Relaxed crystal structures

Li2Sr2O3 (I4/mmm), relaxed in r2SCAN:
{"group": "I4/mmm", "cell": {"a": 3.633, "c": 15.385}, "sites": [["Sr", "4e", 0, 0, 0.1677], ["O", "2a", 0, 0, 0], ["Li", "4c", 0, 0.5, 0], ["O", "4e", 0, 0, 0.3355]]}

SrLa2O4 (I4/mmm), relaxed in r2SCAN:
{"group": "I4/mmm", "cell": {"a": 4.574, "c": 12.317}, "sites": [["La", "4e", 0, 0, 0.3669], ["Sr", "2a", 0, 0, 0], ["O", "4c", 0, 0.5, 0], ["O", "4e", 0, 0, 0.2008]]}
